Relaxed crystal structures

SrCl2 (Pnma), relaxed in r2SCAN+rVV10:
{"group": "Pnma", "cell": {"a": 10.595, "b": 4.547, "c": 7.311}, "sites": [["Sr", "4c", 0.1645, 0.25, 0.1509], ["Cl", "4c", 0.3744, 0.25, 0.8915], ["Cl", "4c", 0.3874, 0.25, 0.3957]]}

SrO2 (Immm), relaxed in r2SCAN+rVV10:
{"group": "Immm", "cell": {"a": 4.226, "b": 4.366, "c": 4.878}, "sites": [["Sr", "2a", 0, 0, 0], ["O", "4h", 0, 0.1714, 0.5]]}

SrI2 (Pnma), relaxed in r2SCAN+rVV10:
{"group": "Pnma", "cell": {"a": 15.108, "b": 4.791, "c": 7.602}, "sites": [["Sr", "4c", 0.1296, 0.25, 0.9128], ["I", "4c", 0.2382, 0.25, 0.5388], ["I", "4c", -0.0051, 0.25, 0.2508]]}
